Computed properties of Sc2Ni3SnGe (Pm)

This crystal was built from Sc2Ni3Sn2 (R3m; itself a constructed crystal) by replacing 50% of the Sn by Ge in an ordered pattern.

Method
The geometry is from r2SCAN (VASP, 500 eV cutoff) under symmetry constraints. Values from the machine-learned potential MACE-MPA-0 and BEEF-vdW (VASP) follow a separate relaxation.

Computing times, on virtual CPUs of a shared Intel Xeon server
Method | k-points | One run
r2SCAN (VASP) | 7×4×4 | 3.1 min on 16 CPUs
BEEF-vdW (VASP) | 7×4×4 | 3.1 min on 8 CPUs
MACE-MPA-0 | n/a | under 1 s on 1 CPU
One run is the wall time to compute the 14-atom cell from scratch, at fixed geometry with those k-points, plus any analysis of its bands, orbitals and charges, which differs between methods.

The properties listed below are for a state with no moment on Ni. BEEF-vdW is a GGA with nonlocal correlation for dispersion forces, fitted with surface chemistry in mind. The density of states is a broadened average over interpolated bands, and can be 20% or more from the value at the Fermi level itself.

Properties
Formation energy (eV/atom): r2SCAN gives −0.627, MACE-MPA-0 gives −0.620, BEEF-vdW gives −0.590
Volume per atom (Å³): r2SCAN gives 15.77, MACE-MPA-0 gives 16.06, BEEF-vdW gives 16.28
Bulk modulus (GPa): MACE-MPA-0 gives 120
Density of states within 0.4 eV of E_F (states/eV per atom): r2SCAN gives 0.62, BEEF-vdW gives 0.67

It has no band gap in r2SCAN, and the states at the Fermi level are mainly Ni d.

Stability
At 0 K, MACE-MPA-0 finds no imaginary vibration in a supercell of 28 atoms. Its r2SCAN energy of mixing from Sc2Ni3Sn2 and Sc2Ni3Ge2 in the R3m structure is +13 meV/atom.

Structure
The crystal is monoclinic (Pm). Its primitive cell in extended XYZ format, in Å:
14
Lattice="-4.2478 0 0 0 -2.5226 6.9987 0 7.4433 -0.0444" pbc="T T T"
Sc 0 -2.465 6.993
Sc -2.124 1.173 6.925
Sc -2.124 -1.274 3.74
Sc 0 2.437 3.634
Ni 0 4.954 4.344
Ni -2.124 1.132 4.424
Ni -2.124 6.138 1.047
Ni 0 2.611 0.955
Ni 0 -0.144 2.719
Ni -2.124 3.821 2.522
Ge 0 4.966 1.795
Ge 0 -0.026 5.303
Sn -2.124 1.237 1.789
Sn -2.124 3.665 5.323